Mg3Y3ZnSi2 (P-62m)

This crystal was built from Mg3Y3CuSi2 (P-62m; itself a constructed crystal) by replacing Cu by Zn.

How was it computed?
r2SCAN: meta-GGA DFT (our DFT code), gave the structure
PBEsol: plane-wave DFT (our DFT code), relaxed for itself
PET-OMat-S: machine-learned potential, relaxed for itself

Computing times, on virtual CPUs of a shared Intel Xeon server
Method | k-points | One run
r2SCAN (our DFT code) | 5×5×8 | 76 s on 1 CPU
PBEsol (our DFT code) | 5×5×8 | 51 s on 1 CPU
rSCAN (GPAW) | 5×5×8 | not given
HSE06 (our DFT code) | 5×5×8 | 85 s on 6 CPUs
HSEsol (our DFT code) | 5×5×8 | 96 s on 6 CPUs
PET-OMat-S | n/a | under 1 s on 1 CPU
One run is the wall time to compute the 9-atom cell from scratch, at fixed geometry with those k-points, plus any analysis of its bands, orbitals and charges, which differs between methods.

The resistivity is only the part that phonons cause in a perfect, ordered crystal, by the Boltzmann equation with harmonic phonons and no thermal expansion. In tests, half of 74 compounds measured 1.1 to 2 times r2SCAN's value, or 1.2 to 2.1 times PBEsol's, in part from their defects. A quarter measured more, carbides often several times as much, and a few about a third less than was computed. The mean over directions is the inverse of the mean conductivity, and is near a polycrystal's value. The density of states is a broadened average over interpolated bands, and can be 20% or more from the value at the Fermi level itself.

Where are the atoms?
Hexagonal, P-62m (No. 189), with a = 7.171 Å, c = 4.355 Å
Mg 3g (0, 0.7560, 1/2)
Si 2d (1/3, 2/3, 1/2)
Zn 1a (0, 0, 0)
Y 3f (0, 0.4201, 0)

What does the calculation predict?
Property | r2SCAN | PBEsol | PET-OMat-S
Formation energy (eV/atom) | −0.576 | −0.548 | −0.544
Volume per atom (Å³) | 21.55 | 20.97 | 21.67
Resistivity from phonons at 300 K (mean over directions), in μΩ cm | 67.5 | 63.9 | n/a
Bulk modulus (GPa) | n/a | 72 | 68
Density of states at E_F (states/eV per atom) | 0.48 | 0.50 | n/a
Shear modulus (GPa) | n/a | 54 | 44
Debye temperature from elasticity (K) | n/a | 436 | 397

It has no band gap in r2SCAN, and the states at the Fermi level are mainly Y d. It has none in HSE06 or HSEsol either.

What is known of its stability?
At 0 K, r2SCAN finds no imaginary vibration in a supercell of 108 atoms.